Relaxed structures from a DFT study of a single Cu adatom on Ta(110) with Au in a quarter of its top layer

They can include metastable forms and reference structures, such as a clean host or a free molecule. Learned potentials proposed many of the starting structures, and made any amorphous part.

A clean slab (Au4Ta60), relaxed in r2SCAN+rVV10 with the first 32 atoms held:
64
Lattice="11.4114 0 0 -3.8038 10.7588 0 0 0 22.5" pbc="T T F"
Ta 0 0 2
Ta 2.853 0 2
Ta 5.706 0 2
Ta 8.559 0 2
Ta -0.951 2.69 2
Ta 1.902 2.69 2
Ta 4.755 2.69 2
Ta 7.608 2.69 2
Ta -1.902 5.38 2
Ta 0.951 5.379 2
Ta 3.804 5.38 2
Ta 6.657 5.379 2
Ta -2.853 8.069 2
Ta 0 8.069 2
Ta 2.853 8.069 2
Ta 5.706 8.069 2
Ta 0.951 1.345 4.329
Ta 3.804 1.345 4.329
Ta 6.657 1.345 4.329
Ta 9.51 1.345 4.329
Ta 0 4.035 4.329
Ta 2.853 4.035 4.329
Ta 5.706 4.035 4.329
Ta 8.559 4.035 4.329
Ta -0.951 6.724 4.329
Ta 1.902 6.724 4.329
Ta 4.755 6.724 4.329
Ta 7.608 6.724 4.329
Ta -1.902 9.414 4.329
Ta 0.951 9.414 4.329
Ta 3.804 9.414 4.329
Ta 6.657 9.414 4.329
Ta 1.928 2.726 6.629
Ta 4.737 2.702 6.642
Ta 7.634 2.726 6.629
Ta 10.443 2.702 6.642
Ta 3.778 5.343 6.629
Ta 9.484 5.343 6.629
Ta 0.969 5.367 6.642
Ta 6.674 5.367 6.642
Ta 0.026 8.106 6.629
Ta 2.835 8.082 6.642
Ta 5.732 8.106 6.629
Ta 8.541 8.082 6.642
Ta -0.933 10.746 6.642
Ta 1.876 10.722 6.629
Ta 4.772 10.746 6.642
Ta 7.582 10.722 6.629
Au 0.951 1.345 8.83
Au 6.657 1.345 8.83
Au -0.951 6.724 8.83
Au 4.755 6.724 8.83
Ta 3.804 1.345 8.876
Ta 9.51 1.345 8.876
Ta 0 4.035 8.876
Ta 2.853 4.035 8.894
Ta 5.706 4.035 8.876
Ta 8.559 4.035 8.894
Ta 1.902 6.724 8.876
Ta 7.608 6.724 8.876
Ta -1.902 9.414 8.876
Ta 0.951 9.414 8.894
Ta 3.804 9.414 8.876
Ta 6.657 9.414 8.894

A clean slab (Au4Ta60), relaxed in PBEsol with the first 32 atoms held:
64
Lattice="11.3674 0 0 -3.7891 10.7173 0 0 0 22.4132" pbc="T T F"
Ta 0 0 1.992
Ta 2.842 0 1.992
Ta 5.684 0 1.992
Ta 8.526 0 1.992
Ta -0.947 2.679 1.992
Ta 1.895 2.679 1.992
Ta 4.736 2.679 1.992
Ta 7.578 2.679 1.992
Ta -1.895 5.359 1.992
Ta 0.947 5.359 1.992
Ta 3.789 5.359 1.992
Ta 6.631 5.359 1.992
Ta -2.842 8.038 1.992
Ta 0 8.038 1.992
Ta 2.842 8.038 1.992
Ta 5.684 8.038 1.992
Ta 0.947 1.34 4.313
Ta 3.789 1.34 4.313
Ta 6.631 1.34 4.313
Ta 9.473 1.34 4.313
Ta 0 4.019 4.313
Ta 2.842 4.019 4.313
Ta 5.684 4.019 4.313
Ta 8.525 4.019 4.313
Ta -0.947 6.698 4.313
Ta 1.895 6.698 4.313
Ta 4.736 6.698 4.313
Ta 7.578 6.698 4.313
Ta -1.895 9.378 4.313
Ta 0.947 9.378 4.313
Ta 3.789 9.378 4.313
Ta 6.631 9.378 4.313
Ta 1.92 2.715 6.603
Ta 4.722 2.69 6.616
Ta 7.604 2.715 6.603
Ta 10.405 2.69 6.616
Ta 0.962 5.348 6.616
Ta 3.764 5.323 6.603
Ta 6.646 5.348 6.616
Ta 9.447 5.323 6.603
Ta 2.827 8.048 6.616
Ta 8.511 8.048 6.616
Ta 0.026 8.074 6.603
Ta 5.709 8.074 6.603
Ta -0.933 10.707 6.616
Ta 1.869 10.681 6.603
Ta 4.751 10.707 6.616
Ta 7.553 10.681 6.603
Au 0.947 1.34 8.803
Ta 3.789 1.34 8.828
Au 6.631 1.34 8.803
Ta 9.473 1.34 8.828
Ta 0 4.019 8.828
Ta 5.684 4.019 8.828
Au -0.947 6.698 8.803
Ta 1.895 6.698 8.828
Au 4.736 6.698 8.803
Ta 7.578 6.698 8.828
Ta -1.895 9.378 8.828
Ta 3.789 9.378 8.828
Ta 2.842 4.019 8.851
Ta 8.525 4.019 8.851
Ta 0.947 9.378 8.851
Ta 6.631 9.378 8.851

A clean slab (Au4Ta60), relaxed in RPBE with the first 32 atoms held:
64
Lattice="11.5673 0 0 -3.8558 10.9058 0 0 0 22.8073" pbc="T T F"
Ta 0 0 2.027
Ta 2.892 0 2.027
Ta 5.784 0 2.027
Ta 8.675 0 2.027
Ta -0.964 2.727 2.027
Ta 1.928 2.727 2.027
Ta 4.82 2.727 2.027
Ta 7.712 2.727 2.027
Ta -1.928 5.453 2.027
Ta 0.964 5.453 2.027
Ta 3.856 5.453 2.027
Ta 6.748 5.453 2.027
Ta -2.892 8.179 2.027
Ta 0 8.179 2.027
Ta 2.892 8.179 2.027
Ta 5.784 8.179 2.027
Ta 0.964 1.363 4.388
Ta 3.856 1.363 4.388
Ta 6.748 1.363 4.388
Ta 9.639 1.363 4.388
Ta 0 4.09 4.388
Ta 2.892 4.09 4.388
Ta 5.784 4.09 4.388
Ta 8.675 4.09 4.388
Ta -0.964 6.816 4.388
Ta 1.928 6.816 4.388
Ta 4.82 6.816 4.388
Ta 7.712 6.816 4.388
Ta -1.928 9.543 4.388
Ta 0.964 9.543 4.388
Ta 3.856 9.543 4.388
Ta 6.748 9.543 4.388
Ta 4.801 2.74 6.729
Ta 10.585 2.74 6.729
Ta 1.954 2.764 6.723
Ta 7.738 2.764 6.723
Ta 0.982 5.44 6.729
Ta 3.83 5.416 6.723
Ta 6.766 5.44 6.729
Ta 9.613 5.416 6.723
Ta 0.026 8.216 6.723
Ta 2.873 8.192 6.729
Ta 5.81 8.216 6.723
Ta 8.657 8.192 6.729
Ta -0.946 10.893 6.729
Ta 1.902 10.869 6.723
Ta 4.838 10.893 6.729
Ta 7.685 10.869 6.723
Au 0.964 1.363 8.978
Ta 3.856 1.363 8.97
Au 6.748 1.363 8.978
Ta 9.639 1.363 8.97
Ta 0 4.09 8.97
Ta 2.892 4.09 9.004
Ta 5.784 4.09 8.97
Ta 8.675 4.09 9.004
Au -0.964 6.816 8.978
Ta 1.928 6.816 8.97
Au 4.82 6.816 8.978
Ta 7.712 6.816 8.97
Ta -1.928 9.543 8.97
Ta 0.964 9.543 9.004
Ta 3.856 9.543 8.97
Ta 6.748 9.543 9.004
